Relaxed structures from a DFT study of an O vacancy in a stack of amorphous Al2O3 between Ru(0001) electrodes

They can include metastable forms and reference structures, such as a clean host or a free molecule. Learned potentials proposed many of the starting structures, and made any amorphous part.

A periodic cell (Al56O83Ru75), relaxed in r2SCAN:
214
Lattice="9.7515 0 0 0.3751 9.7442 0 0.039 -0.5959 27.3026" pbc="T T T"
Ru 3.3 0.373 0.018
Ru 5.911 1.007 0.048
Ru 8.531 1.672 0.006
Ru 1.391 2.331 0.033
Ru 3.972 2.926 0.01
Ru 9.309 4.236 0.008
Ru 2.106 4.966 0.025
Ru 0.293 6.808 0.023
Ru 2.908 7.526 -0.002
Ru 5.484 8.175 0.031
Ru 0.256 1.213 2.047
Ru 8.132 3.171 2.043
Ru 6.274 5.129 2.027
Ru 7.025 7.725 2.042
Ru 2.505 9.028 2.045
Ru 7.405 0.573 2.063
Ru 2.889 1.885 2.102
Ru 5.505 2.549 2.078
Ru 0.987 3.817 2.115
Ru 3.639 4.466 2.086
Ru 8.895 5.777 2.083
Ru 1.762 6.434 2.066
Ru 4.377 7.057 2.062
Ru 9.653 8.367 2.057
Ru 5.14 9.667 2.06
Ru 3.253 0.35 4.198
Ru 5.899 1.014 4.199
Ru 8.524 1.66 4.205
Ru 1.374 2.301 4.229
Ru 4.004 2.963 4.203
Ru 6.644 3.615 4.205
Ru 9.255 4.256 4.216
Ru 2.123 4.905 4.212
Ru 4.779 5.557 4.196
Ru 7.383 6.208 4.216
Ru 10.007 6.86 4.217
Ru 2.879 7.518 4.19
Ru 5.518 8.159 4.188
Ru 8.153 8.811 4.204
Ru 1.01 9.458 4.231
Ru 4.751 -0.076 6.309
Ru 2.838 1.829 6.327
Ru 5.505 2.499 6.288
Ru 3.627 4.503 6.325
Ru 6.26 5.12 6.343
Ru 4.387 7.07 6.3
Ru 6.996 7.73 6.327
Ru 7.381 0.589 6.358
Ru 0.24 1.227 6.404
Ru 8.155 3.162 6.385
Ru 1 3.803 6.398
Ru 8.892 5.764 6.362
Ru 1.752 6.411 6.363
Ru 9.643 8.364 6.373
Ru 2.503 9.019 6.377
Ru 3.953 2.941 8.268
Ru 3.289 0.335 8.434
Ru 5.844 1 8.397
Ru 6.572 3.501 8.371
Ru 9.288 4.3 8.442
Ru 2.174 4.913 8.419
Ru 4.769 5.61 8.413
Ru 7.418 6.257 8.436
Ru 10.018 6.871 8.446
Ru 2.847 7.454 8.397
Ru 5.489 8.131 8.421
Ru 8.182 8.779 8.392
Ru 1.038 9.421 8.422
Ru 8.493 1.608 8.475
Ru 1.417 2.282 8.521
O 4.827 -0.096 9.888
Al 4.484 4.021 10.32
Al 7.194 4.879 10.396
O 8.546 1.362 10.545
O 6.172 3.506 10.76
Al 8.058 7.403 10.839
O 1.447 2.471 10.944
O 8.808 4.298 11.086
Al 9.503 2.662 11.233
O 7.347 8.93 11.372
Al 5.279 0.047 11.65
O 6.85 6.117 11.737
Al 7.897 0.628 12.046
O 4.114 3.751 11.981
O 3.812 0.939 12.211
Al 2.359 1.886 12.312
O 9.096 6.814 12.3
O 6.318 1.354 12.444
Al 5.777 3.047 12.625
Al 8.451 5.148 12.63
O 5.084 8.517 12.804
O 9.118 2.039 12.894
Al 5.853 6.944 13.016
O 1.644 0.473 13.231
O 7.205 3.935 13.201
O 9.036 9.349 13.341
Al 3.568 4.438 13.497
O 4.466 6.017 13.475
Al 3.329 -0.226 13.59
O 2.477 2.959 13.734
Al 8.885 7.7 13.824
O 9.488 4.522 13.931
Al 0.072 0.725 14.059
O 7.184 7.211 14.27
Al 8.315 3.188 14.41
O 4.932 3.4 14.357
O 2.496 5.31 14.648
O 0.367 7.057 14.937
O 3.354 8.235 14.902
O 3.819 0.77 15.116
Al 0.8 5.299 15.082
Al 3.383 2.481 15.211
Al 3.746 6.492 15.172
O 8.67 1.637 15.251
O 0.62 -0.14 15.571
O 7.452 3.985 15.82
O 5.359 5.987 15.871
Al 5.635 4.191 16.017
Al 6.739 7.318 16.039
Al 1.308 7.95 16.158
Al 3.939 9.253 16.32
O 1.924 2.299 16.39
O 8.027 8.665 16.464
Al 7.805 0.701 16.552
O 3.972 3.562 16.551
O 0.286 4.813 16.631
O 2.666 6.827 16.723
Al 0.932 0.985 16.878
O 6.28 1.415 16.866
O 5.375 8.384 16.867
Al 8.402 4.685 17.168
O 7.663 6.356 17.341
O 2.21 -0.186 17.565
O 9.151 1.165 17.824
Al 2.71 3.123 17.777
O 0.535 8.025 17.762
O 6.04 3.977 17.905
Al 5.654 2.258 18.19
Al 8.587 7.703 18.159
Al 3.029 6.291 18.334
Al 5.67 7.924 18.545
O 4.768 6.402 18.623
O 3.925 2.004 18.659
O 8.693 3.972 18.818
O 2.635 4.664 18.808
O 1.294 2.612 18.981
O 7.254 8.586 19.041
Al 1.596 8.792 19.015
Al 9.292 2.289 19.238
Al 5.584 4.998 19.241
O 2.584 7.434 19.58
O 6.588 1.681 19.652
O 4.923 8.945 19.733
O 9.069 6.799 19.787
Al 1.732 3.912 20.137
Al 8.528 5.144 20.239
O 6.776 5.855 20.19
O 10.068 9.137 20.172
Al 6.139 0.015 20.304
Al 3.434 1.467 20.264
O 2.242 0.161 20.419
O 5.005 3.913 20.44
Al 3.611 8.239 20.813
O 9.456 1.812 21.035
Al 6.264 2.905 20.963
O 0.561 4.758 21.15
Al 8.91 8.062 21.088
O 2.698 2.859 21.157
O 7.814 3.781 21.171
O 4.795 0.981 21.33
O 7.278 -0.429 21.592
Al 0.738 0.343 21.563
O 4.888 7.299 21.802
Al 6.309 6.21 21.864
O 7.971 6.775 22.296
O 2.6 8.122 22.303
Al 8.441 2.584 22.358
O 6.513 2.359 22.612
O 9.893 8.784 22.598
Al 2.659 2.705 22.891
Al 0.605 4.783 22.942
O 1.666 1.246 23.006
Al 5.029 0.926 23.09
O 5.979 5.05 23.148
Al 7.954 -0.173 23.357
Al 4.133 7.741 23.404
O 4.219 2.426 23.597
O 9.111 3.753 23.553
O 2.143 4.217 23.584
Al 1.459 7.754 23.634
O 8.683 1.382 23.706
O 0.41 6.329 23.723
O 3.794 -0.238 23.766
Al 5.662 3.443 23.888
O 6.298 0.207 23.984
Al 8.471 6.688 24.015
O 2.964 6.739 24.315
O 5.633 7.414 24.358
Al 2.271 0.381 24.457
O 8.272 8.29 24.677
Al 5.933 5.783 24.896
Al 8.561 2.682 24.997
Al 2.883 5.116 25.027
O 1.51 8.917 24.963
O 4.625 4.594 25.1
O 6.81 3.028 25.152
O 7.657 5.687 25.156
Al 6.537 8.718 25.209
O 2.775 1.35 25.816
Ru 1.072 8.834 27.218
Ru 6.681 2.994 27.266
Ru 4.775 4.926 27.29
Ru 7.492 5.646 27.284
Ru 8.219 8.251 27.282

A periodic cell (Al56O83Ru75), relaxed in HSE06:
214
Lattice="9.7515 0 0 0.3751 9.7442 0 0.039 -0.5959 27.3026" pbc="T T T"
Ru 6.645 3.579 -0.001
Ru 4.715 5.486 0.02
Ru 7.456 6.228 0.021
Ru 8.168 8.832 0.018
Ru 3.285 0.367 0.068
Ru 5.914 0.978 0.098
Ru 8.506 1.656 0.057
Ru 1.403 2.305 0.085
Ru 3.944 2.898 0.062
Ru 9.291 4.202 0.052
Ru 2.097 4.965 0.071
Ru 0.286 6.772 0.07
Ru 2.904 7.506 0.054
Ru 5.459 8.185 0.07
Ru 6.263 5.11 2.043
Ru 7.395 0.549 2.079
Ru 0.249 1.193 2.066
Ru 2.882 1.871 2.131
Ru 5.492 2.534 2.098
Ru 8.126 3.156 2.059
Ru 0.978 3.797 2.138
Ru 3.634 4.451 2.101
Ru 8.887 5.757 2.102
Ru 1.756 6.418 2.085
Ru 4.371 7.035 2.073
Ru 7.013 7.709 2.055
Ru 9.644 8.346 2.079
Ru 2.493 9.013 2.065
Ru 5.133 9.65 2.079
Ru 3.239 0.334 4.202
Ru 5.905 0.988 4.197
Ru 8.526 1.623 4.195
Ru 1.373 2.288 4.234
Ru 3.987 2.944 4.208
Ru 6.63 3.599 4.188
Ru 9.255 4.246 4.216
Ru 2.112 4.881 4.213
Ru 4.766 5.546 4.198
Ru 7.375 6.193 4.211
Ru 9.996 6.839 4.211
Ru 2.88 7.505 4.193
Ru 5.512 8.131 4.189
Ru 8.14 8.789 4.204
Ru 1.005 9.446 4.235
Ru 5.511 2.491 6.224
Ru 4.744 -0.097 6.287
Ru 7.37 0.567 6.327
Ru 2.83 1.824 6.331
Ru 8.138 3.141 6.318
Ru 3.626 4.482 6.321
Ru 6.256 5.096 6.294
Ru 8.874 5.748 6.334
Ru 1.741 6.393 6.342
Ru 4.374 7.045 6.297
Ru 6.988 7.69 6.332
Ru 0.24 1.215 6.376
Ru 0.997 3.775 6.386
Ru 9.645 8.335 6.362
Ru 2.495 9.005 6.356
Ru 3.994 2.947 8.246
Ru 5.832 0.985 8.335
Ru 6.6 3.548 8.27
Ru 8.167 8.755 8.341
Ru 3.327 0.325 8.37
Ru 8.456 1.584 8.407
Ru 9.205 4.266 8.393
Ru 2.191 4.909 8.363
Ru 4.75 5.548 8.38
Ru 7.396 6.193 8.421
Ru 9.989 6.843 8.378
Ru 2.833 7.432 8.355
Ru 5.476 8.165 8.365
Ru 1.009 9.399 8.371
Ru 1.405 2.265 8.495
O 4.829 -0.061 9.852
O 8.459 1.254 10.445
Al 4.088 4.054 10.391
Al 6.846 4.697 10.446
O 1.336 2.242 10.749
Al 7.95 7.27 10.813
O 8.592 4.151 11.018
Al 9.424 2.554 11.115
O 5.599 3.704 11.274
O 7.342 8.846 11.342
Al 5.29 0.086 11.604
O 6.77 6.077 11.723
O 3.053 3.952 11.758
Al 7.952 0.516 11.999
O 3.937 1.181 12.24
Al 2.389 2.096 12.206
O 9.035 6.703 12.258
O 6.416 1.251 12.474
Al 8.409 5.034 12.568
O 5.011 8.563 12.696
O 9.15 1.946 12.791
Al 5.83 2.874 12.814
Al 5.78 6.974 12.964
O 1.718 0.515 13.109
O 7.242 3.821 13.268
O 9.125 9.27 13.282
Al 3.393 4.457 13.398
O 4.413 5.999 13.404
Al 3.349 -0.126 13.546
O 2.36 2.936 13.817
Al 8.847 7.639 13.756
O 9.493 4.495 13.89
Al 0.151 0.697 13.958
O 4.815 3.411 14.216
O 7.119 7.274 14.234
Al 8.37 3.187 14.47
O 2.459 5.342 14.648
O 3.427 8.254 14.829
O 0.307 7.045 14.922
O 3.814 0.793 15.122
Al 0.766 5.296 15.055
Al 3.733 6.51 15.098
O 8.74 1.616 15.219
Al 3.343 2.493 15.201
O 0.691 -0.147 15.517
O 7.434 3.982 15.839
O 5.34 6.009 15.829
Al 5.63 4.241 16.044
Al 6.722 7.365 16.021
Al 1.24 7.939 16.147
Al 3.906 9.234 16.281
O 1.939 2.322 16.434
Al 7.838 0.722 16.544
O 4.013 3.543 16.526
O 8.026 8.692 16.469
O 0.236 4.812 16.594
O 2.66 6.89 16.695
Al 0.947 0.986 16.84
O 6.336 1.467 16.868
O 5.365 8.412 16.866
Al 8.374 4.708 17.183
O 7.643 6.385 17.328
O 2.206 -0.165 17.568
O 9.187 1.19 17.814
Al 2.745 3.131 17.794
O 0.516 8.045 17.764
O 6.04 4.019 17.923
Al 5.677 2.285 18.193
Al 8.564 7.726 18.165
Al 3.039 6.332 18.307
Al 5.659 7.964 18.545
O 4.777 6.429 18.616
O 3.95 2.034 18.68
O 8.702 3.996 18.826
O 2.653 4.698 18.791
O 1.322 2.651 19.013
O 7.243 8.614 19.04
Al 1.6 8.814 19.007
Al 9.328 2.316 19.242
Al 5.581 5.031 19.267
O 2.599 7.462 19.571
O 6.587 1.703 19.661
O 9.052 6.822 19.799
O 4.933 8.955 19.77
Al 1.759 3.954 20.148
O 6.773 5.874 20.222
O 10.09 9.147 20.186
Al 6.143 0.039 20.317
Al 3.44 1.499 20.284
Al 8.526 5.16 20.254
O 2.259 0.183 20.451
O 5.012 3.94 20.46
Al 3.609 8.254 20.839
O 9.463 1.828 21.044
Al 6.26 2.916 20.979
Al 8.917 8.085 21.102
O 2.708 2.892 21.182
O 7.816 3.793 21.18
O 0.575 4.784 21.163
O 4.809 1.021 21.343
O 7.291 -0.406 21.594
Al 0.746 0.361 21.578
O 4.892 7.316 21.849
Al 6.31 6.225 21.897
O 7.965 6.802 22.329
O 2.6 8.12 22.327
Al 8.444 2.602 22.37
O 6.516 2.391 22.635
O 9.895 8.808 22.614
Al 2.659 2.723 22.915
O 1.672 1.264 23.038
Al 0.609 4.804 22.959
Al 5.021 0.943 23.106
O 5.98 5.076 23.195
Al 7.957 -0.154 23.368
Al 4.131 7.752 23.446
O 4.22 2.444 23.624
O 9.112 3.774 23.564
O 2.139 4.231 23.616
O 8.674 1.407 23.728
O 0.404 6.349 23.74
Al 1.461 7.769 23.664
O 3.789 -0.222 23.782
Al 5.667 3.457 23.92
O 6.293 0.207 23.977
Al 8.468 6.711 24.048
O 2.958 6.748 24.35
Al 2.271 0.39 24.492
O 5.608 7.43 24.456
O 8.272 8.316 24.706
Al 5.942 5.787 24.941
Al 8.553 2.721 25.014
O 1.513 8.924 24.997
Al 2.879 5.127 25.066
O 6.806 3.051 25.191
O 4.625 4.612 25.153
O 7.663 5.722 25.208
Al 6.547 8.754 25.237
O 2.784 1.313 25.883
Ru 1.07 8.825 27.276

A periodic cell (Al56O83Ru75), relaxed in HSE06:
214
Lattice="9.7515 0 0 0.3751 9.7442 0 0.039 -0.5959 27.3026" pbc="T T T"
Ru 6.678 3.615 0.009
Ru 4.747 5.513 0.037
Ru 7.487 6.254 0.038
Ru 8.199 8.866 0.037
Ru 3.316 0.4 0.09
Ru 5.948 1.007 0.121
Ru 8.538 1.684 0.077
Ru 1.443 2.33 0.109
Ru 3.979 2.928 0.083
Ru 9.323 4.235 0.064
Ru 2.132 4.996 0.102
Ru 0.314 6.8 0.088
Ru 2.943 7.536 0.064
Ru 5.489 8.222 0.096
Ru 7.431 0.586 2.11
Ru 0.286 1.23 2.096
Ru 5.536 2.57 2.115
Ru 8.163 3.192 2.077
Ru 3.665 4.479 2.127
Ru 6.3 5.147 2.058
Ru 8.922 5.786 2.114
Ru 1.793 6.454 2.103
Ru 4.411 7.071 2.099
Ru 7.05 7.74 2.081
Ru 9.675 8.381 2.096
Ru 2.532 9.05 2.088
Ru 5.167 9.684 2.101
Ru 2.923 1.906 2.163
Ru 1.012 3.832 2.162
Ru 3.275 0.377 4.222
Ru 5.928 1.049 4.227
Ru 8.551 1.681 4.221
Ru 4.051 2.977 4.236
Ru 6.667 3.631 4.213
Ru 9.278 4.278 4.24
Ru 2.161 4.921 4.233
Ru 4.81 5.585 4.217
Ru 7.412 6.225 4.235
Ru 10.022 6.876 4.222
Ru 2.926 7.542 4.203
Ru 5.544 8.168 4.217
Ru 8.181 8.823 4.219
Ru 1.039 9.478 4.241
Ru 1.426 2.32 4.262
Ru 4.779 -0.057 6.295
Ru 7.405 0.608 6.34
Ru 5.569 2.543 6.347
Ru 6.29 5.119 6.33
Ru 1.773 6.447 6.308
Ru 0.279 1.249 6.376
Ru 2.911 1.88 6.395
Ru 8.166 3.194 6.382
Ru 1.021 3.84 6.378
Ru 3.646 4.503 6.357
Ru 8.926 5.781 6.361
Ru 4.409 7.077 6.355
Ru 7.026 7.717 6.37
Ru 9.676 8.371 6.364
Ru 2.528 9.046 6.371
Ru 3.318 0.344 8.387
Ru 5.845 0.965 8.356
Ru 8.546 1.6 8.403
Ru 1.44 2.302 8.434
Ru 4.042 3.01 8.356
Ru 6.622 3.625 8.4
Ru 9.28 4.319 8.443
Ru 2.21 4.952 8.408
Ru 4.774 5.601 8.361
Ru 7.44 6.218 8.389
Ru 10.013 6.864 8.396
Ru 2.897 7.467 8.357
Ru 5.497 8.2 8.381
Ru 8.192 8.798 8.351
Ru 1.042 9.47 8.376
O 4.766 -0.07 9.893
O 6.155 3.432 10.307
O 8.675 1.075 10.434
Al 2.512 4.13 10.708
Al 7.847 7.171 10.755
O 1.543 2.492 11.001
O 8.903 4.15 11.021
Al 9.515 2.461 11.067
Al 7.11 4.431 11.331
O 7.314 8.765 11.304
Al 5.293 -0.083 11.594
O 6.61 6.124 11.636
Al 7.916 0.444 11.933
O 3.866 3.674 11.858
Al 0.282 5.171 12.057
O 9.128 6.728 12.077
O 6.352 1.188 12.289
O 3.975 1.119 12.414
Al 2.368 1.845 12.426
Al 5.332 2.635 12.619
O 9.116 1.919 12.74
O 4.958 8.479 12.735
O 6.884 3.617 12.886
Al 5.733 6.88 12.987
O 1.666 0.383 13.165
O 9.055 9.206 13.249
Al 3.38 4.43 13.428
O 4.322 5.975 13.453
Al 3.335 -0.261 13.648
O 9.498 4.481 13.694
Al 8.79 7.529 13.657
O 2.331 2.91 13.809
Al 9.765 0.651 13.988
Al 8.194 3.201 14.105
O 7.081 7.225 14.204
O 4.743 3.33 14.302
O 2.398 5.24 14.722
O 10.025 6.983 14.851
O 3.335 8.198 14.897
Al 0.66 5.195 15.04
O 8.575 1.628 15.078
O 3.733 0.743 15.168
Al 3.653 6.447 15.163
Al 3.313 2.473 15.258
O 0.584 -0.158 15.536
O 7.347 4.007 15.554
O 5.28 5.969 15.817
Al 5.576 4.172 15.889
Al 6.682 7.333 15.996
Al 1.167 7.892 16.109
Al 3.849 9.196 16.348
O 1.899 2.305 16.438
O 7.967 8.676 16.438
Al 7.768 0.725 16.46
O 9.797 4.73 16.536
O 4.007 3.508 16.601
O 2.589 6.842 16.728
O 6.271 1.465 16.834
Al 0.9 0.969 16.858
O 5.315 8.371 16.87
Al 8.165 4.593 17.106
O 7.565 6.354 17.311
O 2.144 -0.186 17.587
O 0.463 8.004 17.737
O 9.115 1.201 17.752
Al 2.711 3.083 17.824
O 6.206 4.019 17.788
Al 8.515 7.68 18.134
Al 5.658 2.303 18.174
Al 3.009 6.277 18.329
Al 5.633 7.919 18.544
O 4.754 6.373 18.6
O 3.927 1.966 18.658
O 8.668 3.969 18.807
O 2.576 4.655 18.794
O 1.28 2.582 19.017
O 7.218 8.573 19.023
Al 1.552 8.748 18.986
Al 9.256 2.284 19.22
Al 5.667 5.006 19.16
O 6.634 1.663 19.607
O 2.583 7.438 19.572
O 9.037 6.806 19.79
O 4.919 8.926 19.768
Al 1.699 3.899 20.149
O 5.058 3.814 20.227
Al 8.523 5.133 20.23
O 6.758 5.854 20.216
O 10.08 9.147 20.169
Al 6.148 0.014 20.281
Al 3.441 1.48 20.282
O 2.269 0.167 20.499
Al 3.591 8.242 20.847
Al 6.265 2.856 20.941
O 9.441 1.821 21.042
Al 8.914 8.074 21.095
O 2.721 2.894 21.172
O 7.797 3.781 21.172
O 0.549 4.763 21.167
O 4.848 1.044 21.308
O 7.286 -0.418 21.576
Al 0.736 0.369 21.572
Al 6.313 6.233 21.891
O 4.892 7.315 21.851
O 7.965 6.801 22.329
O 2.596 8.072 22.337
Al 8.436 2.61 22.374
O 6.505 2.396 22.627
O 9.897 8.813 22.602
Al 2.655 2.733 22.91
O 1.662 1.281 23.045
Al 0.603 4.809 22.966
Al 5.029 0.95 23.085
O 5.962 5.078 23.181
Al 7.954 -0.153 23.356
Al 4.131 7.752 23.45
O 4.219 2.449 23.608
O 9.107 3.777 23.571
O 2.142 4.244 23.614
O 3.783 -0.211 23.748
O 8.664 1.41 23.725
O 0.402 6.355 23.746
Al 1.462 7.775 23.682
Al 5.666 3.461 23.921
O 6.29 0.207 23.967
Al 8.465 6.718 24.051
O 2.964 6.762 24.391
Al 2.282 0.409 24.497
O 5.611 7.442 24.459
O 8.277 8.326 24.699
Al 5.937 5.797 24.938
Al 8.551 2.713 25.023
O 1.521 8.944 25
Al 2.881 5.131 25.081
O 6.808 3.062 25.191
O 4.63 4.616 25.162
O 7.656 5.734 25.213
Al 6.557 8.766 25.244
O 2.812 1.323 25.893
Ru 1.097 8.863 27.292
